Relaxed crystal structures

TlBiTe2 (I41/amd), relaxed in r2SCAN+rVV10:
{"group": "I4_1/amd", "origin": 1, "cell": {"a": 6.427, "c": 13.021}, "sites": [["Tl", "4a", 0, 0, 0], ["Bi", "4b", 0, 0, 0.5], ["Te", "8e", 0, 0, 0.2598]]}

LiTlTe2 (I-42d), relaxed in r2SCAN+rVV10:
{"group": "I-42d", "cell": {"a": 6.455, "c": 12.907}, "sites": [["Li", "4a", 0, 0, 0], ["Tl", "4b", 0, 0, 0.5], ["Te", "8d", 0.2325, 0.25, 0.125]]}

NaTlTe2 (I4/mcm), relaxed in r2SCAN+rVV10:
{"group": "I4/mcm", "cell": {"a": 8.291, "c": 7.252}, "sites": [["Na", "4a", 0, 0, 0.25], ["Tl", "4b", 0, 0.5, 0.25], ["Te", "8h", 0.1927, 0.6927, 0]]}

Tl2BaTe4 (I422), relaxed in r2SCAN+rVV10:
{"group": "I422", "cell": {"a": 8.563, "c": 7.189}, "sites": [["Ba", "2a", 0, 0, 0], ["Tl", "4c", 0, 0.5, 0], ["Te", "8j", 0.1872, 0.6872, 0.25]]}

KTlTe2 (P63/mmc), relaxed in r2SCAN+rVV10:
{"group": "P6_3/mmc", "cell": {"a": 5.538, "c": 11.718}, "sites": [["K", "2a", 0, 0, 0], ["Tl", "2c", "1/3", "2/3", 0.25], ["Te", "4f", "1/3", "2/3", 0.6319]]}

KTlTe2 (R-3m), relaxed in r2SCAN+rVV10:
{"group": "R-3m", "cell": {"a": 4.434, "c": 24.701}, "sites": [["K", "3a", 0, 0, 0], ["Tl", "3b", 0, 0, 0.5], ["Te", "6c", 0, 0, 0.2359]]}

NaTlTe2 (R-3m), relaxed in r2SCAN+rVV10:
{"group": "R-3m", "cell": {"a": 4.337, "c": 22.792}, "sites": [["Na", "3a", 0, 0, 0], ["Tl", "3b", 0, 0, 0.5], ["Te", "6c", 0, 0, 0.2445]]}
